Relaxed point defects in Li4Nb3BiO12 (R3)

Each is one defect in a periodic cell, named by the atoms that it adds and removes. Nearby atoms may have rearranged, and its site needn't be the most stable one. Unless it was free, the lattice is the bulk crystal's, which may come from another functional.

One interstitial Cu atom (Bi3CuLi12Nb9O36, net moment 1 μB), relaxed in r2SCAN with the lattice free:
61
Lattice="-7.8123 -4.4651 -0.0184 7.8202 -4.4793 0.0284 15.6723 -11.9502 9.6143" pbc="T T T"
Nb -0.002 -8.906 0.106
O -1.968 -6.023 1.044
O 0.935 -4.263 1.025
O 3.555 -8.703 1.085
O 1.049 -7.702 1.112
O 8.479 -6.06 1.058
O 6.208 -4.309 1.111
O 6.116 -7.61 1.176
O 3.275 -5.875 1.337
O 3.587 -3.26 1.274
Li 2.57 -10.505 1.642
Li 0.142 -6.011 1.724
Li 5.212 -5.876 1.749
Nb 7.7 -7.535 2.151
Nb -2.506 -7.347 2.346
Nb 2.759 -7.573 2.399
Cu 2.665 -4.486 2.677
O 6.926 -11.692 3.426
O 9.475 -10.547 3.363
O 7.287 -8.94 3.445
O 9.582 -7.335 3.421
O 4.338 -10.692 3.527
O 2.057 -9.005 3.498
O 12.587 -9.042 3.452
O 4.238 -7.314 3.549
O 6.928 -6.241 3.511
Li 0.073 -8.924 3.885
Li 5.307 -8.984 4.08
Nb 2.611 -10.599 4.77
Nb 7.972 -10.425 4.765
Nb 13.163 -10.39 4.799
Li 7.878 -7.512 4.775
Li 5.299 -11.912 5.311
Li 10.626 -11.992 5.352
O 8.73 -11.9 5.545
O 8.837 -15.035 5.742
O 6.21 -13.537 5.724
O 6.264 -10.33 5.737
O 11.464 -13.647 5.808
O 3.454 -11.969 5.815
O 13.884 -11.985 5.801
O 8.782 -9.038 5.838
O 11.493 -10.366 5.852
Li 15.711 -12.013 7.039
Bi 13.104 -13.493 7.155
Bi 18.347 -13.495 7.16
Bi 7.971 -13.393 7.238
O 9.47 -16.602 8.276
O 17.591 -15.085 8.319
O 14.819 -13.32 8.285
O 12.223 -17.838 8.396
O 7.2 -15.129 8.359
O 12.304 -15.003 8.386
O 12.179 -12.035 8.406
O 14.676 -16.36 8.508
O 9.811 -13.44 8.57
Li 15.776 -14.839 8.875
Li 10.475 -15.139 9.009
Li 21.021 -14.975 8.984
Nb 18.372 -16.477 9.443
Nb 13.088 -16.441 9.429
